Relaxed surfaces of Zn2GeSe4 (I-4)

Miller indices refer to the conventional cell with roughly a = 5.5 Å, c = 11.1 Å. A slab's termination, or an adsorbate's site, needn't be the most stable one. Unless it was free, the lattice is the bulk crystal's, which may come from another functional.

A (001) slab (6 Ge, 24 Se and 12 Zn atoms), relaxed in r2SCAN with the first 24 atoms held:
42
Lattice="7.7551 0 0 0 7.7551 0 0 0 30.6263" pbc="T T F"
Se 1.878 0.128 11.209
Se 1.999 3.749 11.209
Se 5.756 4.006 11.209
Se 5.877 7.627 11.209
Zn 5.816 1.939 12.532
Zn 1.939 5.816 12.532
Se 3.749 1.878 13.856
Se 0.128 1.999 13.856
Se 7.627 5.756 13.856
Se 4.006 5.877 13.856
Zn 0 0 15.313
Ge 3.878 0 15.313
Ge 0 3.878 15.313
Zn 3.878 3.878 15.313
Se 5.756 0.128 16.771
Se 5.877 3.749 16.771
Se 1.878 4.006 16.771
Se 1.999 7.627 16.771
Zn 1.939 1.939 18.094
Zn 5.816 5.816 18.094
Se 7.627 1.878 19.418
Se 4.006 1.999 19.418
Se 3.749 5.756 19.418
Se 0.128 5.877 19.418
Zn 5.816 5.816 8.055
Se 7.753 1.84 8.209
Se 3.879 2.038 8.209
Se 3.599 5.765 8.32
Se 0.279 5.867 8.32
Ge 0.018 0.135 9.744
Ge 3.859 3.742 9.744
Zn 3.869 0.187 9.751
Zn 0.008 3.691 9.751
Zn 0.187 3.886 20.875
Ge 3.742 3.896 20.883
Ge 0.136 7.737 20.883
Zn 3.691 7.746 20.875
Se 5.766 4.156 22.306
Se 5.867 7.476 22.306
Se 1.84 0.001 22.418
Se 2.038 3.877 22.418
Zn 5.816 1.939 22.569

A (110) slab (8 Ge, 32 Se and 16 Zn atoms), relaxed in r2SCAN:
56
Lattice="7.7551 0 0 0 11.1242 0 0 0 29.5716" pbc="T T F"
Se 7.742 9.612 6.89
Zn 1.773 8.382 7.534
Se 4.059 9.199 7.464
Se 1.815 5.984 7.985
Se 2.053 1.349 8.719
Se 5.482 7.524 8.693
Zn 7.709 11.043 8.767
Se 5.767 1.398 8.863
Ge 3.981 11.107 9.09
Zn 3.787 5.928 9.342
Ge 0.096 6.174 9.669
Zn 2.008 2.684 10.756
Se 7.732 4.078 10.786
Se 4.063 4.125 10.898
Zn 5.684 8.555 10.989
Se 0.065 9.704 10.953
Se 3.613 9.767 11.037
Se 1.99 6.955 12.635
Ge 0.011 0.039 12.818
Se 5.882 1.509 12.771
Ge 3.901 5.526 12.822
Zn 7.737 5.448 12.86
Se 5.776 6.981 12.902
Zn 3.867 0.117 12.951
Se 1.856 1.547 12.959
Se 3.758 4.109 14.712
Zn 1.919 8.347 14.707
Se 7.622 9.674 14.675
Zn 5.836 2.785 14.864
Se 0.133 4.112 14.897
Se 3.997 9.671 14.859
Zn 3.889 5.679 16.62
Se 5.899 7.109 16.613
Se 1.979 1.419 16.67
Zn 0.018 11.01 16.712
Ge 3.854 11.088 16.75
Ge 7.744 5.601 16.754
Se 1.873 7.071 16.801
Se 5.765 1.393 16.937
Se 4.142 4.205 18.535
Zn 2.071 2.992 18.582
Se 7.691 4.142 18.619
Se 3.692 9.687 18.674
Zn 5.747 8.246 18.816
Se 0.023 9.641 18.786
Ge 7.659 0.612 19.902
Zn 3.969 0.366 20.229
Ge 3.774 5.545 20.482
Se 1.988 6.96 20.708
Zn 0.046 5.481 20.804
Se 2.273 1.962 20.878
Se 5.702 6.911 20.852
Se 5.94 0.422 21.586
Zn 5.982 2.82 22.037
Se 3.696 3.637 22.108
Se 0.013 4.05 22.681

A (001) slab (6 Ge, 24 Se and 12 Zn atoms), relaxed in r2SCAN with the first 20 atoms held:
42
Lattice="5.4837 0 0 0 10.9674 0 0 0 29.3027" pbc="T T F"
Se 4.065 1.237 11.209
Se 1.419 4.246 11.209
Se 4.065 6.721 11.209
Se 1.419 9.73 11.209
Zn 0 2.742 12.532
Zn 0 8.226 12.532
Se 1.505 1.323 13.856
Se 3.979 4.161 13.856
Se 1.505 6.807 13.856
Se 3.979 9.644 13.856
Zn 0 0 15.313
Ge 2.742 2.742 15.313
Zn 0 5.484 15.313
Ge 2.742 8.226 15.313
Se 4.161 1.505 16.771
Se 1.323 3.979 16.771
Se 4.161 6.988 16.771
Se 1.323 9.463 16.771
Zn 2.742 0 18.094
Zn 2.742 5.484 18.094
Se 1.916 8.06 7.188
Zn 2.38 10.349 7.742
Se 3.923 4.381 8.247
Se 1.348 1.456 8.254
Se 4.543 9.629 8.325
Zn 2.205 6.072 8.386
Ge 0.115 5.58 9.642
Zn 2.921 8.385 9.716
Ge 0.086 0.132 9.802
Zn 2.812 2.832 9.779
Se 4.338 3.982 19.262
Se 1.144 6.985 19.261
Se 1.283 1.37 19.53
Se 4.201 9.598 19.53
Ge 0 5.483 20.678
Zn 3 2.537 20.819
Zn 2.483 8.431 20.818
Ge 0 0 21.096
Se 1.878 4.647 22.171
Se 3.604 6.322 22.171
Se 4.393 1.544 22.467
Se 1.09 9.423 22.467

A (103) slab (4 Ge, 16 Se and 8 Zn atoms), relaxed in r2SCAN with the first 12 atoms held:
28
Lattice="5.4837 0 0 -2.7418 9.9296 0 0 0 25.4683" pbc="T T F"
Ge 2.742 3.96 10.454
Se 1.323 5.801 10.969
Zn 2.742 7.789 11.222
Se 1.237 9.706 11.524
Zn 0 1.689 11.99
Se 4.161 3.751 12.355
Se -1.237 7.355 13.113
Ge 0 9.347 13.526
Se 1.323 1.259 14.04
Zn 2.742 3.246 14.294
Se 1.237 5.163 14.596
Zn 2.742 7.076 15.062
Se 1.294 6.69 6.862
Se 4.351 0.569 7.14
Ge 2.38 8.454 7.754
Se 3.961 4.291 8.384
Zn -0.232 2.264 8.554
Zn 0.019 6.161 8.914
Se -1.333 8.327 9.248
Se 1.57 1.907 10.028
Se 1.447 9.167 15.381
Se 4.248 2.815 16.154
Ge -0.004 4.828 16.661
Se -1.439 6.701 17.091
Zn -0.293 8.844 17.06
Zn 2.319 2.53 17.727
Se 1.449 0.486 18.356
Se 1.259 4.523 18.539

A (101) slab (3 Ge, 12 Se and 6 Zn atoms), relaxed in r2SCAN with the first 9 atoms held:
21
Lattice="5.4837 0 0 -2.7418 6.2012 0 0 0 28.1533" pbc="T T F"
Zn 2.742 3.777 11.346
Se 1.237 1.884 11.889
Zn 2.742 0.07 12.576
Se -1.419 4.419 13.34
Ge 0 2.564 13.805
Se 4.246 0.63 14.434
Se 1.419 3.324 15.56
Zn 2.742 1.352 16.265
Se -1.505 5.661 16.807
Se 1.247 4.383 7.035
Zn 2.386 2.651 8.16
Se 1.268 0.582 8.298
Ge -0.028 5.059 8.85
Se -1.213 3.065 9.593
Se 1.42 5.739 10.698
Zn 0.075 3.903 17.478
Se 4.012 1.988 18.3
Ge 0.071 0.168 18.741
Se 1.438 4.516 19.467
Zn 2.917 0.269 19.926
Se 0.924 0.939 20.811
